Relaxed point defects in Bi14SO24 (Cm)

Each is one defect in a periodic cell, named by the atoms that it adds and removes. Nearby atoms may have rearranged, and its site needn't be the most stable one. Unless it was free, the lattice is the bulk crystal's, which may come from another functional.

S in place of one O atom (Bi28O47S3, charge -3, atomic moments summing to 0.7 μB), loosely relaxed in r2SCAN:
78
Lattice="-0.0126 8.6251 -6.1659 0.0126 8.6251 6.1659 12.3273 0 -0.0039" pbc="T T T"
Bi 0.035 8.606 -6.007
O 6.174 8.634 -5.826
O 3.743 8.517 -5.682
Bi 8.776 8.642 -5.606
S 4.996 8.732 -4.822
O 4.977 10.205 -4.421
O 0.423 7.204 -4.3
O 0.397 9.976 -4.286
Bi 10.852 5.915 -4.011
Bi 10.888 11.317 -3.988
O 8.932 7.273 -3.813
O 8.9 9.969 -3.805
O 2.678 4.242 -3.025
O 8.831 4.396 -2.997
Bi 7.175 5.682 -2.954
O 2.684 12.944 -3.026
O 8.861 12.88 -3.007
Bi 7.198 11.572 -2.929
Bi 0.662 8.57 -2.362
S 3.371 8.559 -2.239
O 5.794 4.229 -2.124
O 11.02 7.15 -2.106
O 11.015 10.048 -2.108
O 11.914 12.761 -2.064
O 11.893 4.391 -2.024
Bi 9.345 8.613 -1.987
O 5.804 13.039 -2.024
Bi 9.752 2.905 -1.583
Bi 9.745 14.326 -1.568
Bi 3.554 5.71 -1.519
Bi 3.588 11.476 -1.543
O 1.661 2.092 -0.968
O 7.837 2.071 -1.016
O 7.708 6.493 -0.995
O 7.768 10.708 -0.981
O 1.622 15.102 -0.964
O 7.808 15.141 -1.029
O 1.585 6.401 -0.935
O 1.633 10.78 -0.907
Bi 5.891 2.888 -0.445
Bi 11.994 11.506 -0.353
Bi 5.88 14.37 -0.406
Bi 11.96 5.674 -0.342
Bi 6.123 8.595 0.045
O 9.794 4.237 0.053
O 3.659 12.848 0.134
O 9.8 12.988 0.062
O 10.617 1.368 0.187
O 3.653 4.365 0.186
O 10.615 15.871 0.212
O 4.41 7.167 0.276
O 4.401 10.017 0.266
Bi 2.524 8.611 0.45
O 9.639 8.589 0.81
Bi 8.35 5.708 0.922
Bi 8.357 11.504 0.933
Bi 2.231 2.869 0.997
O 6.783 12.904 1.031
Bi 2.217 14.326 0.974
O 0.554 4.198 1.077
O 6.782 4.302 1.054
O 0.567 12.998 1.055
O 6.619 7.254 1.781
O 6.619 9.957 1.77
Bi 4.599 5.867 2.114
S 10.392 8.6 2.092
Bi 4.597 11.328 2.1
O 11.247 7.402 2.183
O 11.196 9.832 2.187
O 2.747 7.14 2.417
O 2.728 10.049 2.399
O 9.421 8.576 3.223
Bi 1.066 5.667 3.253
Bi 1.063 11.523 3.266
Bi 6.786 8.603 3.59
O 4.966 9.956 3.936
O 4.982 7.231 3.984
Bi 3.215 8.601 4.188
